Relaxed structures from a DFT study of these cases:
- 2,2,6,6-tetramethyl-3,5-heptanedione (enol) adsorbed on amorphous Al2O3 with 7.2 OH per nm²
- the reaction OH* + Hthd → thd* + H2O (Hthd = 2,2,6,6-tetramethyl-3,5-heptanedione (enol)) on amorphous Al2O3 with 7.2 OH per nm²
- the reaction Hthd → thd* + H* (by O-H scission; Hthd = 2,2,6,6-tetramethyl-3,5-heptanedione (enol)) on amorphous Al2O3 with 7.2 OH per nm²

They can include metastable forms and reference structures, such as a clean host or a free molecule. Learned potentials proposed many of the starting structures, and made any amorphous part.

A slab (Al72C11H48O124), relaxed in r2SCAN+rVV10 with the first 104 atoms held:
255
Lattice="14.9465 0 0 -0.4733 14.8365 0 0 0 35" pbc="T T F"
H 10.179 3.767 6
H 2.469 11.185 6
H 1.038 0.044 6.198
H 8.275 7.462 6.198
H 3.041 3.541 6.731
H 10.277 10.959 6.731
O 0.355 0.411 6.761
O 10.582 3.503 6.828
O 7.592 7.829 6.761
O 2.872 10.921 6.828
H 12.92 3.476 7.071
H 5.21 10.894 7.071
O 3.419 3.941 7.52
O 10.655 11.36 7.52
H 5.532 0.909 7.611
H 12.769 8.327 7.611
O 12.959 4.206 7.703
H 6.51 6.627 7.696
O 5.249 11.624 7.703
H 13.746 14.045 7.696
O 0.908 3.279 7.923
O 9.609 5.759 7.856
O 8.144 10.697 7.923
O 1.899 13.177 7.856
O 2.869 1.349 8.008
O 5.553 1.782 8.013
O 10.106 8.767 8.008
O 12.79 9.2 8.013
O 9.796 0.95 8.106
Al 0.861 1.464 8.097
Al 9.611 2.621 8.104
O 7.967 3.343 8.13
Al 11.228 4.802 8.081
O 2.086 8.368 8.106
Al 8.097 8.882 8.097
Al 1.901 10.039 8.104
O 0.257 10.761 8.13
Al 3.518 12.22 8.081
O 6.422 5.827 8.281
O 13.659 13.245 8.281
Al 8.092 5.105 8.485
Al 0.382 12.523 8.485
Al 4.02 2.601 8.626
O 11.853 6.381 8.639
Al 11.257 10.019 8.626
O 4.143 13.8 8.639
O 14.058 1.818 8.656
O 6.348 9.236 8.656
Al 2.06 4.405 8.78
Al 10.14 7.227 8.85
Al 9.296 11.824 8.78
Al 2.43 14.646 8.85
Al 14.329 3.702 8.858
Al 6.62 11.12 8.858
O 3.364 5.818 9.201
O 10.6 13.236 9.201
Al 6.812 2.434 9.336
O 10.482 3.667 9.326
Al 14.048 9.853 9.336
O 2.772 11.086 9.326
Al 10.332 0.011 9.432
O 1.192 0.202 9.424
Al 2.622 7.429 9.432
O 8.428 7.62 9.424
O 5.396 3.583 9.509
O 0.506 5.039 9.528
Al 5.085 5.312 9.5
O 12.633 11.001 9.509
O 7.743 12.458 9.528
Al 12.322 12.73 9.5
O 2.82 3.28 9.972
O 10.057 10.698 9.972
Al 12.64 7.015 10.114
Al 4.93 14.433 10.114
O 6.635 0.832 10.174
Al 13.199 1.684 10.16
O 8.344 5.219 10.245
O 13.872 8.251 10.174
Al 5.489 9.102 10.16
O 0.634 12.638 10.245
O 11.574 0.961 10.329
O 3.864 8.38 10.329
O 13.266 3.426 10.36
O 5.556 10.844 10.36
O 3.74 0.205 10.503
O 10.977 7.623 10.503
O 8.234 2.634 10.619
O 0.524 10.052 10.619
Al 7.493 6.852 10.739
O 1.411 7.275 10.674
Al -0.216 14.27 10.739
O 8.648 14.694 10.674
Al 9.451 3.925 10.782
Al 1.741 11.344 10.782
O 5.783 6.028 10.955
O 13.02 13.446 10.955
O 13.334 5.786 11.122
O 5.624 13.205 11.122
Al 0.322 5.853 11.183
Al 7.559 13.271 11.183
O 14.385 0.993 11.252
O 6.675 8.411 11.252
Al 7.978 1.094 11.604
Al 0.268 8.512 11.604
Al 2.657 3.547 11.645
Al 9.9 10.974 11.643
Al 12.515 4.327 11.699
Al 4.802 11.75 11.699
O 10.709 4.462 11.951
O 3 11.883 11.951
Al 2.937 0.411 12.087
Al 11.054 0.919 12.085
Al 10.175 7.832 12.086
Al 3.335 8.336 12.083
O 1.126 4.383 12.191
O 8.617 6.938 12.219
O 8.363 11.791 12.196
O 0.907 14.35 12.213
O 3.995 4.345 12.507
O 11.24 11.758 12.506
O 9.554 1.702 12.568
O 2.795 2.092 12.568
O 0.135 6.924 12.614
O 1.84 9.129 12.559
O 10.053 9.519 12.577
O 7.385 14.336 12.617
O 12.366 2.041 12.666
Al 5.183 5.755 12.699
O 4.652 9.449 12.674
Al 12.427 13.171 12.69
O 6.648 1.697 12.777
O 13.873 9.118 12.773
Al 13.965 1.244 12.898
Al 6.25 8.656 12.896
O 3.711 6.919 13.067
O 10.963 14.338 13.069
O 11.374 7.195 13.181
O 3.673 14.616 13.177
O 6.656 4.771 13.319
O 13.876 12.192 13.334
O 12.706 4.529 13.507
O 6.23 7.069 13.535
O 4.997 11.943 13.509
O 13.471 14.492 13.535
Al 7.816 6.287 13.716
Al 0.116 13.723 13.725
Al 5.423 0.793 13.786
Al 6.659 3.114 13.834
Al 10.847 4.862 13.803
Al 12.658 8.207 13.781
Al 13.882 10.533 13.838
Al 3.131 12.288 13.808
Al 0.693 3.843 13.871
Al 7.923 11.251 13.876
O 14.493 2.517 13.958
O 6.779 9.92 13.964
Al 10.906 10.849 14.049
Al 3.695 3.479 14.067
Al 9.488 2.057 14.31
O 9.12 5.166 14.339
Al 0.329 6.884 14.317
Al 1.766 9.487 14.301
O 1.404 12.587 14.33
Al 7.58 14.289 14.319
O 5.067 2.47 14.491
Al 12.566 2.79 14.46
O 10.805 3.174 14.537
O 12.294 9.869 14.505
Al 4.843 10.202 14.458
O 3.087 10.598 14.533
H 8.699 4.254 14.66
H 0.983 11.687 14.656
O 8.088 2.938 14.809
O 2.083 3.154 14.786
O 0.111 5.207 14.798
O 0.364 10.353 14.805
O 9.294 10.526 14.796
O 7.351 12.615 14.809
O 1.336 0.055 14.94
O 9.496 0.335 14.876
O 4.059 5.129 14.918
Al 3.475 6.98 14.936
O 13.619 7.217 14.918
O 1.765 7.768 14.855
O 11.183 12.498 14.919
Al 10.739 14.397 14.939
O 5.921 14.63 14.906
O 8.545 7.441 14.966
Al 13.173 5.432 15.088
Al 5.46 12.847 15.093
O 12.311 1.096 15.181
O 4.582 8.505 15.194
O 11.401 5.747 15.332
O 3.689 13.168 15.334
Al 1.598 1.651 15.662
Al 8.77 9.049 15.667
O 13.125 3.79 15.942
H 4.257 5.033 15.869
Al 9.876 6.493 15.857
O 5.406 11.198 15.94
H 11.213 12.438 15.891
Al 2.186 13.963 15.875
H 12.669 0.972 16.069
H 4.771 8.461 16.14
H 13.937 3.405 16.336
H 6.218 10.815 16.336
O 3.086 0.88 16.35
O 10.262 8.266 16.384
O 3.402 6.725 16.7
O 10.799 14.09 16.7
H 3.889 1.19 16.808
O 0.383 2.212 16.775
O 7.597 9.624 16.81
H 10.903 8.576 17.023
H 5.263 3.254 17.145
H 8.01 0.448 17.172
H 2.731 7.224 17.165
O 9.262 5.731 17.279
O 1.497 13.273 17.29
H 5.201 14.263 17.341
H 10.247 14.612 17.281
O 5.406 1.846 17.379
O 5.332 4.267 17.392
H 9.479 4.806 17.404
H 5.514 6.765 17.491
H 7.298 9.01 17.483
H 1.611 12.343 17.477
H 0.255 1.721 17.588
H 7.289 6.624 17.721
C 6.325 6.742 18.217
C 8.082 0.372 18.258
C 6.148 1.851 18.407
C 5.314 14.218 18.424
C 6.019 4.272 18.513
H 8.03 14.232 18.513
H 8.763 1.151 18.611
H 5.748 13.255 18.7
H 6.31 7.681 18.781
C 6.69 0.518 18.905
H 4.313 14.279 18.857
C 6.501 3.078 19.021
H 3.942 5.808 19.148
C 6.107 5.602 19.22
H 8.191 5.443 19.807
H 7.098 3.084 19.916
C 4.733 5.79 19.898
C 7.219 5.621 20.268
C 6.818 0.472 20.429
H 4.73 6.743 20.432
H 4.534 4.992 20.616
H 7.244 6.607 20.736
H 6.688 14.317 20.731
H 7.541 1.196 20.805
H 5.857 0.659 20.914
H 7.051 4.89 21.061

A slab (Al72C11H48O124), relaxed in r2SCAN+rVV10 with the first 104 atoms held:
255
Lattice="14.9465 0 0 -0.4733 14.8365 0 0 0 35" pbc="T T F"
H 10.179 3.767 6
H 2.469 11.185 6
H 1.038 0.044 6.198
H 8.275 7.462 6.198
H 3.041 3.541 6.731
H 10.277 10.959 6.731
O 0.355 0.411 6.761
O 10.582 3.503 6.828
O 7.592 7.829 6.761
O 2.872 10.921 6.828
H 12.92 3.476 7.071
H 5.21 10.894 7.071
O 3.419 3.941 7.52
O 10.655 11.36 7.52
H 5.532 0.909 7.611
H 12.769 8.327 7.611
O 12.959 4.206 7.703
H 6.51 6.627 7.696
O 5.249 11.624 7.703
H 13.746 14.045 7.696
O 0.908 3.279 7.923
O 9.609 5.759 7.856
O 8.144 10.697 7.923
O 1.899 13.177 7.856
O 2.869 1.349 8.008
O 5.553 1.782 8.013
O 10.106 8.767 8.008
O 12.79 9.2 8.013
O 9.796 0.95 8.106
Al 0.861 1.464 8.097
Al 9.611 2.621 8.104
O 7.967 3.343 8.13
Al 11.228 4.802 8.081
O 2.086 8.368 8.106
Al 8.097 8.882 8.097
Al 1.901 10.039 8.104
O 0.257 10.761 8.13
Al 3.518 12.22 8.081
O 6.422 5.827 8.281
O 13.659 13.245 8.281
Al 8.092 5.105 8.485
Al 0.382 12.523 8.485
Al 4.02 2.601 8.626
O 11.853 6.381 8.639
Al 11.257 10.019 8.626
O 4.143 13.8 8.639
O 14.058 1.818 8.656
O 6.348 9.236 8.656
Al 2.06 4.405 8.78
Al 10.14 7.227 8.85
Al 9.296 11.824 8.78
Al 2.43 14.646 8.85
Al 14.329 3.702 8.858
Al 6.62 11.12 8.858
O 3.364 5.818 9.201
O 10.6 13.236 9.201
Al 6.812 2.434 9.336
O 10.482 3.667 9.326
Al 14.048 9.853 9.336
O 2.772 11.086 9.326
Al 10.332 0.011 9.432
O 1.192 0.202 9.424
Al 2.622 7.429 9.432
O 8.428 7.62 9.424
O 5.396 3.583 9.509
O 0.506 5.039 9.528
Al 5.085 5.312 9.5
O 12.633 11.001 9.509
O 7.743 12.458 9.528
Al 12.322 12.73 9.5
O 2.82 3.28 9.972
O 10.057 10.698 9.972
Al 12.64 7.015 10.114
Al 4.93 14.433 10.114
O 6.635 0.832 10.174
Al 13.199 1.684 10.16
O 8.344 5.219 10.245
O 13.872 8.251 10.174
Al 5.489 9.102 10.16
O 0.634 12.638 10.245
O 11.574 0.961 10.329
O 3.864 8.38 10.329
O 13.266 3.426 10.36
O 5.556 10.844 10.36
O 3.74 0.205 10.503
O 10.977 7.623 10.503
O 8.234 2.634 10.619
O 0.524 10.052 10.619
Al 7.493 6.852 10.739
O 1.411 7.275 10.674
Al -0.216 14.27 10.739
O 8.648 14.694 10.674
Al 9.451 3.925 10.782
Al 1.741 11.344 10.782
O 5.783 6.028 10.955
O 13.02 13.446 10.955
O 13.334 5.786 11.122
O 5.624 13.205 11.122
Al 0.322 5.853 11.183
Al 7.559 13.271 11.183
O 14.385 0.993 11.252
O 6.675 8.411 11.252
Al 7.978 1.094 11.604
Al 0.268 8.512 11.604
Al 2.663 3.546 11.643
Al 9.89 10.981 11.645
Al 12.505 4.334 11.703
Al 4.811 11.743 11.721
O 3.001 11.898 11.948
O 10.701 4.447 11.958
Al 2.93 0.397 12.085
Al 11.05 0.91 12.077
Al 10.183 7.838 12.092
Al 3.342 8.341 12.079
O 1.129 4.365 12.197
O 8.621 6.952 12.204
O 8.359 11.811 12.212
O 0.901 14.352 12.208
O 4.007 4.33 12.505
O 11.243 11.763 12.498
O 9.546 1.695 12.568
O 2.834 2.089 12.579
O 0.146 6.916 12.62
O 1.844 9.12 12.568
O 10.07 9.531 12.585
O 7.379 14.337 12.619
O 12.355 2.028 12.672
Al 5.185 5.756 12.678
O 4.658 9.455 12.651
Al 12.425 13.166 12.688
O 6.641 1.682 12.772
O 13.891 9.118 12.784
Al 13.955 1.238 12.896
Al 6.253 8.648 12.902
O 3.718 6.913 13.052
O 10.947 14.333 13.066
O 11.391 7.214 13.18
O 3.638 14.561 13.195
O 6.64 4.758 13.307
O 13.9 12.195 13.322
O 12.691 4.517 13.512
O 6.232 7.048 13.519
O 5.015 11.951 13.525
O 13.462 14.485 13.533
Al 7.844 6.292 13.715
Al 0.111 13.714 13.709
Al 5.405 0.754 13.758
Al 6.59 3.112 13.78
Al 10.804 4.855 13.83
Al 12.665 8.217 13.795
Al 13.902 10.539 13.838
Al 3.209 12.354 13.817
Al 0.676 3.838 13.877
Al 7.89 11.282 13.899
O 14.48 2.507 13.962
Al 3.652 3.428 14.046
O 6.785 9.924 13.953
Al 10.903 10.841 14.034
Al 9.513 2.028 14.298
Al 0.34 6.884 14.325
Al 1.793 9.499 14.307
Al 7.555 14.26 14.317
O 9.14 5.235 14.359
Al 4.85 10.244 14.414
O 1.436 12.625 14.364
O 5.046 2.435 14.474
Al 12.556 2.79 14.458
O 12.312 9.891 14.503
O 3.092 10.632 14.525
O 10.789 3.16 14.555
H 1.031 11.702 14.653
O 8.081 2.978 14.771
O 2.047 3.109 14.799
H 8.488 3.936 14.785
O 0.108 5.204 14.805
O 0.39 10.379 14.805
O 9.287 10.564 14.787
O 1.324 0.067 14.909
O 9.464 0.332 14.885
O 3.93 5.077 14.913
Al 3.502 6.991 14.916
O 13.63 7.221 14.925
O 8.483 7.496 14.947
O 1.786 7.765 14.878
O 11.205 12.507 14.908
O 7.342 12.624 14.892
Al 10.731 14.386 14.929
O 5.922 14.679 14.912
Al 13.157 5.435 15.089
O 4.581 8.521 15.136
O 12.289 1.088 15.178
O 11.404 5.736 15.354
O 3.688 13.18 15.413
Al 5.485 12.89 15.484
Al 8.788 9.07 15.648
Al 1.53 1.634 15.677
Al 9.817 6.474 15.77
O 13.118 3.78 15.942
H 3.929 5.039 15.887
H 11.248 12.442 15.878
Al 2.118 13.911 15.858
O 5.409 11.097 15.95
H 12.493 1.011 16.119
H 4.839 8.456 16.064
O 10.314 8.282 16.245
H 13.926 3.396 16.341
H 6.215 10.69 16.335
O 3.012 0.844 16.414
H 6.427 0.566 16.517
O 3.584 6.698 16.691
O 10.799 14.124 16.701
O 0.359 2.195 16.829
O 7.643 9.626 16.839
H 5.055 3.459 16.936
H 10.974 8.556 16.88
O 6.47 1.428 17.007
H 3.498 1.069 17.209
H 2.928 7.131 17.237
O 5.771 13.545 17.247
H 10.104 14.487 17.248
O 9.161 5.868 17.256
O 1.377 13.288 17.286
H 1.194 12.351 17.357
H 0.08 1.584 17.515
H 7.403 9 17.525
H 7.534 3.562 17.584
H 9.597 5.116 17.655
H 4.14 11.424 17.809
C 4.829 3.532 18.001
C 6.022 1.397 18.234
H 3.832 3.12 18.182
H 4.808 4.586 18.282
H 6.711 11.409 18.32
C 5.393 13.757 18.438
C 7.253 3.506 18.634
C 5.905 2.789 18.819
C 3.968 11.77 18.827
H 3.063 12.379 18.837
C 5.693 0.242 18.92
H 7.179 4.527 19.009
H 8.046 2.992 19.184
C 6.443 11.708 19.33
C 5.171 12.568 19.363
H 3.815 10.902 19.474
H 7.29 12.246 19.763
H 5.358 0.365 19.933
H 6.277 10.807 19.925
C 5.516 2.79 20.294
H 4.54 2.329 20.461
H 5.455 3.822 20.64
C 4.885 12.971 20.81
H 6.257 2.274 20.908
H 3.952 13.531 20.903
H 5.697 13.56 21.241
H 4.779 12.065 21.408

A slab (Al72C11H48O124), relaxed in r2SCAN+rVV10 with the first 104 atoms held:
255
Lattice="14.9465 0 0 -0.4733 14.8365 0 0 0 35" pbc="T T F"
H 10.179 3.767 6
H 2.469 11.185 6
H 1.038 0.044 6.198
H 8.275 7.462 6.198
H 3.041 3.541 6.731
H 10.277 10.959 6.731
O 0.355 0.411 6.761
O 10.582 3.503 6.828
O 7.592 7.829 6.761
O 2.872 10.921 6.828
H 12.92 3.476 7.071
H 5.21 10.894 7.071
O 3.419 3.941 7.52
O 10.655 11.36 7.52
H 5.532 0.909 7.611
H 12.769 8.327 7.611
O 12.959 4.206 7.703
H 6.51 6.627 7.696
O 5.249 11.624 7.703
H 13.746 14.045 7.696
O 0.908 3.279 7.923
O 9.609 5.759 7.856
O 8.144 10.697 7.923
O 1.899 13.177 7.856
O 2.869 1.349 8.008
O 5.553 1.782 8.013
O 10.106 8.767 8.008
O 12.79 9.2 8.013
O 9.796 0.95 8.106
Al 0.861 1.464 8.097
Al 9.611 2.621 8.104
O 7.967 3.343 8.13
Al 11.228 4.802 8.081
O 2.086 8.368 8.106
Al 8.097 8.882 8.097
Al 1.901 10.039 8.104
O 0.257 10.761 8.13
Al 3.518 12.22 8.081
O 6.422 5.827 8.281
O 13.659 13.245 8.281
Al 8.092 5.105 8.485
Al 0.382 12.523 8.485
Al 4.02 2.601 8.626
O 11.853 6.381 8.639
Al 11.257 10.019 8.626
O 4.143 13.8 8.639
O 14.058 1.818 8.656
O 6.348 9.236 8.656
Al 2.06 4.405 8.78
Al 10.14 7.227 8.85
Al 9.296 11.824 8.78
Al 2.43 14.646 8.85
Al 14.329 3.702 8.858
Al 6.62 11.12 8.858
O 3.364 5.818 9.201
O 10.6 13.236 9.201
Al 6.812 2.434 9.336
O 10.482 3.667 9.326
Al 14.048 9.853 9.336
O 2.772 11.086 9.326
Al 10.332 0.011 9.432
O 1.192 0.202 9.424
Al 2.622 7.429 9.432
O 8.428 7.62 9.424
O 5.396 3.583 9.509
O 0.506 5.039 9.528
Al 5.085 5.312 9.5
O 12.633 11.001 9.509
O 7.743 12.458 9.528
Al 12.322 12.73 9.5
O 2.82 3.28 9.972
O 10.057 10.698 9.972
Al 12.64 7.015 10.114
Al 4.93 14.433 10.114
O 6.635 0.832 10.174
Al 13.199 1.684 10.16
O 8.344 5.219 10.245
O 13.872 8.251 10.174
Al 5.489 9.102 10.16
O 0.634 12.638 10.245
O 11.574 0.961 10.329
O 3.864 8.38 10.329
O 13.266 3.426 10.36
O 5.556 10.844 10.36
O 3.74 0.205 10.503
O 10.977 7.623 10.503
O 8.234 2.634 10.619
O 0.524 10.052 10.619
Al 7.493 6.852 10.739
O 1.411 7.275 10.674
Al -0.216 14.27 10.739
O 8.648 14.694 10.674
Al 9.451 3.925 10.782
Al 1.741 11.344 10.782
O 5.783 6.028 10.955
O 13.02 13.446 10.955
O 13.334 5.786 11.122
O 5.624 13.205 11.122
Al 0.322 5.853 11.183
Al 7.559 13.271 11.183
O 14.385 0.993 11.252
O 6.675 8.411 11.252
Al 7.978 1.094 11.604
Al 0.268 8.512 11.604
Al 2.656 3.54 11.642
Al 9.888 10.977 11.646
Al 12.511 4.328 11.699
Al 4.811 11.744 11.718
O 3.003 11.901 11.944
O 10.706 4.459 11.954
Al 2.926 0.391 12.081
Al 11.047 0.918 12.083
Al 10.177 7.832 12.088
Al 3.341 8.343 12.079
O 1.122 4.368 12.191
O 8.62 6.929 12.212
O 8.357 11.809 12.209
O 0.896 14.352 12.217
O 3.995 4.335 12.497
O 11.239 11.76 12.499
O 9.546 1.698 12.57
O 2.827 2.081 12.57
O 0.142 6.92 12.62
O 1.843 9.122 12.567
O 10.057 9.521 12.579
O 7.38 14.338 12.622
O 6.611 1.69 12.738
O 12.359 2.042 12.666
Al 5.179 5.748 12.682
O 4.659 9.459 12.65
Al 12.424 13.171 12.689
O 13.883 9.122 12.779
Al 13.955 1.243 12.897
Al 6.247 8.655 12.9
O 3.719 6.917 13.052
O 10.956 14.338 13.065
O 11.382 7.204 13.18
O 3.631 14.544 13.191
O 6.629 4.754 13.327
O 13.892 12.197 13.335
O 12.696 4.528 13.511
O 6.228 7.058 13.525
O 5.023 11.947 13.52
O 13.462 14.491 13.533
Al 5.409 0.752 13.729
Al 7.812 6.276 13.703
Al 0.108 13.719 13.726
Al 6.629 3.089 13.822
Al 10.832 4.849 13.809
Al 12.661 8.218 13.782
Al 13.898 10.538 13.844
Al 3.216 12.377 13.81
Al 0.676 3.847 13.872
Al 7.885 11.294 13.895
O 14.481 2.515 13.963
Al 3.666 3.435 14.038
O 6.806 9.91 13.961
Al 10.903 10.855 14.042
Al 9.476 2.044 14.314
O 9.103 5.149 14.329
Al 0.339 6.893 14.325
Al 1.792 9.507 14.306
Al 7.559 14.279 14.324
Al 4.84 10.252 14.414
O 1.443 12.634 14.361
O 5.035 2.421 14.471
Al 12.554 2.788 14.463
O 10.791 3.167 14.541
O 12.301 9.883 14.503
O 3.089 10.644 14.519
H 8.682 4.246 14.648
H 1.048 11.722 14.657
O 8.06 2.91 14.791
O 2.054 3.127 14.779
O 0.107 5.213 14.803
O 0.383 10.368 14.808
O 9.283 10.562 14.781
O 9.486 0.323 14.882
O 3.952 5.085 14.907
Al 3.502 6.995 14.916
O 13.62 7.223 14.92
O 8.552 7.443 14.924
O 1.786 7.77 14.876
O 11.199 12.506 14.91
O 7.347 12.633 14.894
Al 10.731 14.395 14.932
O 5.915 14.679 14.901
O 1.298 0.057 14.953
Al 13.163 5.44 15.084
O 4.58 8.529 15.135
O 12.3 1.095 15.18
O 11.384 5.747 15.335
O 3.702 13.187 15.41
Al 5.495 12.899 15.483
Al 8.756 9.061 15.599
Al 1.544 1.65 15.659
Al 9.872 6.531 15.849
O 13.112 3.797 15.942
H 3.962 5.044 15.88
O 5.41 11.103 15.944
H 11.236 12.45 15.882
Al 2.15 13.94 15.874
H 12.594 0.983 16.093
H 4.855 8.463 16.057
H 13.921 3.414 16.342
O 10.28 8.316 16.301
H 6.203 10.675 16.332
O 3.044 0.886 16.368
H 6.231 0.545 16.552
H 3.886 1.27 16.624
O 3.581 6.697 16.687
O 10.822 14.101 16.7
O 0.368 2.225 16.804
O 7.584 9.556 16.786
H 10.931 8.652 16.915
O 6.084 1.417 17
H 4.899 3.507 17.108
H 2.937 7.142 17.237
O 5.772 13.571 17.247
O 9.194 5.861 17.282
O 1.46 13.309 17.321
H 10.19 14.536 17.27
H 1.303 12.368 17.398
H 7.392 3.501 17.505
H 7.422 8.962 17.522
H 0.178 1.674 17.565
H 9.493 4.999 17.569
H 4.293 11.412 17.86
C 4.726 3.496 18.185
H 6.912 11.435 18.2
C 5.982 1.37 18.307
H 3.763 3.021 18.388
H 4.677 4.529 18.531
C 5.563 13.737 18.488
C 7.203 3.48 18.578
C 5.878 2.759 18.894
H 7.156 4.51 18.934
C 4.183 11.73 18.895
C 5.958 0.203 19.038
H 3.28 12.339 18.974
H 8.041 2.983 19.073
C 6.695 11.679 19.237
C 5.415 12.516 19.382
H 4.065 10.845 19.526
H 7.556 12.212 19.648
H 6.578 10.747 19.794
H 5.829 0.297 20.1
C 5.633 2.75 20.399
H 4.701 2.241 20.656
H 5.56 3.779 20.752
H 6.453 2.274 20.94
C 5.215 12.865 20.857
H 4.297 13.433 21.018
H 6.058 13.426 21.266
H 5.131 11.938 21.425

A slab (Al72H28O122), relaxed in r2SCAN+rVV10 with the first 104 atoms held:
222
Lattice="14.9465 0 0 -0.4733 14.8365 0 0 0 35" pbc="T T F"
H 10.179 3.767 6
H 2.469 11.185 6
H 1.038 0.044 6.199
H 8.275 7.462 6.199
H 3.041 3.541 6.731
H 10.277 10.959 6.731
O 0.355 0.411 6.761
O 10.582 3.503 6.829
O 7.592 7.829 6.761
O 2.872 10.921 6.829
H 12.92 3.476 7.071
H 5.21 10.895 7.071
O 3.419 3.941 7.52
O 10.655 11.36 7.52
H 5.532 0.909 7.611
H 12.769 8.327 7.611
O 12.959 4.206 7.703
H 6.51 6.627 7.696
O 5.249 11.624 7.703
H 13.746 14.045 7.696
O 0.907 3.279 7.923
O 9.609 5.759 7.856
O 8.144 10.697 7.923
O 1.899 13.177 7.856
O 2.869 1.349 8.008
O 5.553 1.782 8.013
O 10.105 8.767 8.008
O 12.79 9.2 8.013
O 9.796 0.95 8.106
Al 0.861 1.464 8.097
Al 9.611 2.621 8.104
O 7.967 3.343 8.13
Al 11.228 4.802 8.081
O 2.086 8.368 8.106
Al 8.097 8.883 8.097
Al 1.901 10.039 8.104
O 0.257 10.761 8.13
Al 3.518 12.22 8.081
O 6.423 5.827 8.281
O 13.659 13.245 8.281
Al 8.091 5.105 8.485
Al 0.382 12.523 8.485
Al 4.02 2.601 8.626
O 11.853 6.381 8.639
Al 11.257 10.019 8.626
O 4.143 13.8 8.639
O 14.057 1.818 8.656
O 6.348 9.236 8.656
Al 2.06 4.405 8.78
Al 10.14 7.227 8.85
Al 9.296 11.824 8.78
Al 2.43 14.646 8.85
Al 14.329 3.701 8.858
Al 6.619 11.12 8.858
O 3.364 5.818 9.201
O 10.6 13.236 9.201
Al 6.812 2.434 9.336
O 10.482 3.667 9.326
Al 14.049 9.853 9.336
O 2.772 11.086 9.326
Al 10.332 0.011 9.432
O 1.192 0.202 9.424
Al 2.622 7.429 9.432
O 8.428 7.62 9.424
O 5.396 3.583 9.509
O 0.506 5.039 9.528
Al 5.085 5.312 9.5
O 12.633 11.001 9.509
O 7.743 12.458 9.528
Al 12.322 12.73 9.5
O 2.82 3.28 9.972
O 10.057 10.698 9.972
Al 12.64 7.015 10.114
Al 4.93 14.433 10.114
O 6.635 0.832 10.174
Al 13.199 1.684 10.16
O 8.344 5.219 10.245
O 13.872 8.251 10.174
Al 5.489 9.102 10.16
O 0.634 12.638 10.245
O 11.574 0.961 10.329
O 3.864 8.38 10.329
O 13.266 3.426 10.36
O 5.556 10.844 10.36
O 3.74 0.205 10.503
O 10.977 7.623 10.503
O 8.234 2.634 10.619
O 0.524 10.053 10.619
Al 7.493 6.852 10.739
O 1.411 7.275 10.674
Al -0.217 14.27 10.739
O 8.648 14.694 10.674
Al 9.451 3.925 10.781
Al 1.741 11.344 10.781
O 5.783 6.028 10.955
O 13.02 13.446 10.955
O 13.334 5.786 11.122
O 5.624 13.205 11.122
Al 0.323 5.853 11.183
Al 7.559 13.271 11.183
O 14.385 0.993 11.252
O 6.675 8.411 11.252
Al 7.978 1.094 11.604
Al 0.268 8.512 11.604
Al 2.662 3.554 11.642
Al 9.898 10.971 11.642
Al 12.512 4.328 11.701
Al 4.802 11.746 11.701
O 10.707 4.465 11.952
O 2.997 11.882 11.953
Al 2.941 0.412 12.088
Al 11.051 0.921 12.083
Al 10.177 7.83 12.088
Al 3.342 8.34 12.083
O 1.125 4.375 12.192
O 8.621 6.932 12.21
O 8.362 11.794 12.192
O 0.911 14.35 12.21
O 4.003 4.339 12.502
O 11.24 11.757 12.502
O 9.552 1.703 12.567
O 2.818 2.1 12.576
O 0.146 6.92 12.621
O 1.842 9.12 12.568
O 10.055 9.517 12.576
O 7.383 14.338 12.621
O 12.363 2.047 12.662
Al 5.186 5.751 12.689
O 4.654 9.466 12.662
Al 12.423 13.169 12.689
O 6.64 1.696 12.771
O 13.876 9.114 12.77
Al 13.956 1.242 12.898
Al 6.246 8.661 12.898
O 3.727 6.923 13.065
O 10.963 14.341 13.065
O 11.381 7.191 13.178
O 3.671 14.611 13.179
O 6.647 4.771 13.322
O 13.885 12.189 13.321
O 12.703 4.535 13.511
O 6.234 7.07 13.533
O 4.993 11.953 13.512
O 13.47 14.488 13.533
Al 7.823 6.293 13.711
Al 0.112 13.71 13.71
Al 5.425 0.788 13.783
Al 6.649 3.113 13.831
Al 10.84 4.872 13.808
Al 12.662 8.206 13.783
Al 13.886 10.531 13.831
Al 3.13 12.288 13.809
Al 0.684 3.843 13.872
Al 7.922 11.263 13.872
O 14.488 2.511 13.963
Al 3.672 3.433 14.047
O 6.779 9.93 13.963
Al 10.91 10.852 14.048
Al 9.485 2.059 14.31
O 9.112 5.168 14.343
Al 0.343 6.879 14.326
Al 1.776 9.477 14.311
O 1.402 12.585 14.345
Al 7.579 14.298 14.326
O 5.063 2.454 14.498
Al 12.558 2.798 14.46
O 10.8 3.18 14.533
O 12.301 9.872 14.498
Al 4.85 10.216 14.461
O 3.09 10.597 14.533
H 8.691 4.256 14.658
H 0.981 11.672 14.658
O 8.081 2.935 14.798
O 2.056 3.123 14.788
O 0.111 5.204 14.806
O 0.372 10.354 14.797
O 9.294 10.543 14.787
O 7.347 12.623 14.805
O 1.334 0.049 14.919
O 9.5 0.338 14.878
O 3.963 5.084 14.909
Al 3.507 6.983 14.937
O 13.629 7.219 14.919
O 8.572 7.468 14.919
O 1.791 7.755 14.88
O 11.208 12.503 14.907
Al 10.741 14.4 14.936
O 5.918 14.637 14.919
Al 13.166 5.44 15.094
Al 5.456 12.858 15.094
O 12.312 1.102 15.175
O 4.605 8.521 15.174
O 11.39 5.758 15.341
O 3.68 13.176 15.341
Al 1.531 1.64 15.652
Al 8.768 9.06 15.651
O 13.113 3.797 15.943
H 4.015 5.03 15.88
Al 9.866 6.52 15.863
O 5.404 11.216 15.943
H 11.261 12.449 15.879
Al 2.155 13.936 15.863
H 12.68 0.972 16.058
H 4.977 8.387 16.054
O 3.032 0.881 16.367
H 13.914 3.407 16.351
O 10.27 8.302 16.367
H 6.205 10.826 16.351
O 3.601 6.668 16.691
O 10.825 14.08 16.689
O 0.332 2.18 16.787
O 7.567 9.599 16.784
H 3.607 1.167 17.076
H 10.849 8.589 17.072
O 9.173 5.87 17.291
H 3.094 7.2 17.302
O 1.464 13.287 17.292
H 10.339 14.634 17.299
H 9.284 4.95 17.522
H 1.57 12.366 17.519
H 0.187 1.663 17.581
H 7.428 9.087 17.583
